Relaxed point defects in Co3O4 (Fd-3m)

Each is one defect in a periodic cell, named by the atoms that it adds and removes. Nearby atoms may have rearranged, and its site needn't be the most stable one. Unless it was free, the lattice is the bulk crystal's, which may come from another functional.

One interstitial O atom (Co36O49), relaxed in r2SCAN+U with the lattice free:
85
Lattice="4.0637 4.02 -8.1062 8.1104 -4.0768 4.0162 -16.1733 8.096 -24.2499" pbc="T T T"
Co -10.119 10.091 -28.303
O -12.028 9.973 -28.186
Co -7.102 9.099 -27.265
O -8.206 7.949 -26.176
Co -5.032 7.045 -25.284
O -10.002 7.965 -24.377
Co -8.085 8.069 -24.268
O -14.316 8.246 -24.109
O -6.166 8.168 -24.15
O -2.116 5.893 -22.376
O -7.961 8.176 -22.352
O -10.321 6.001 -22.341
Co -4.02 6.032 -22.251
Co -6.042 8.076 -22.236
O -5.92 6.179 -22.12
O -4.122 7.957 -22.135
Co -9.09 7.051 -21.233
O -12.283 6.159 -20.33
O -4.139 6.159 -20.337
Co -6.057 6.07 -20.192
Co -8.133 4.116 -20.13
O 0.146 5.895 -20.137
O -7.976 6.006 -20.003
Co -3.025 5.006 -19.228
O -6.153 5.965 -18.268
Co -6.063 4.04 -18.179
O -7.957 4.157 -18.237
Co 0.037 6.016 -18.233
O -4.16 3.897 -18.104
Co -8.072 6.076 -18.128
O -1.873 6.136 -18.135
O -9.988 6.156 -18.045
O -5.945 3.909 -16.273
O 2.181 3.897 -16.305
Co -4.029 3.976 -16.196
Co -1.979 6.001 -16.224
O -2.109 4.088 -16.091
O -3.891 5.849 -16.118
Co 1.034 5.007 -15.176
Co -7.04 5.077 -15.128
O -3.924 4.071 -14.272
Co -1.998 3.975 -14.171
O -0.089 3.899 -14.037
Co -5.064 2.999 -13.135
Co 3.074 3.026 -13.1
O -1.917 3.904 -12.258
O -0.095 2.12 -12.211
Co -2.007 1.991 -12.128
Co -0.014 4.036 -12.131
O -6.17 4.181 -12.047
O 1.899 4.164 -11.986
O 4.495 3.653 -10.562
O 6.03 1.77 -10.293
O -2.125 1.881 -10.224
Co 4.138 1.91 -10.208
O 0.037 4.15 -10.233
Co 1.932 4.113 -10.06
O 2.203 2.19 -10.036
Co -1.03 3.015 -9.083
O 3.968 2.191 -8.274
O -4.134 2.113 -8.219
Co 0.026 -0.021 -8.101
Co 2.049 2.028 -8.12
O 0.132 1.891 -7.988
O 8.182 1.883 -8.021
Co 5.059 1.004 -7.15
O 0.139 0.092 -6.18
O 1.929 1.888 -6.198
Co 2.069 -0.039 -6.127
Co 0 2.014 -6.076
Co 8.04 1.997 -6.102
O 3.986 -0.161 -6.017
O 6.139 2.124 -5.969
O -1.919 2.127 -5.944
O 2.22 -0.169 -4.263
O 10.182 -0.132 -4.122
Co 4.082 -0.045 -4.09
O 5.973 0.083 -3.941
Co 1.252 1.171 -3.271
O 4.135 0.085 -2.155
Co 6.059 -0.034 -2.035
O -0.356 0.465 -1.671
Co 2.959 -1.003 -1.028
O 7.976 -1.926 -0.152
Co 6.045 -2.034 -0.01
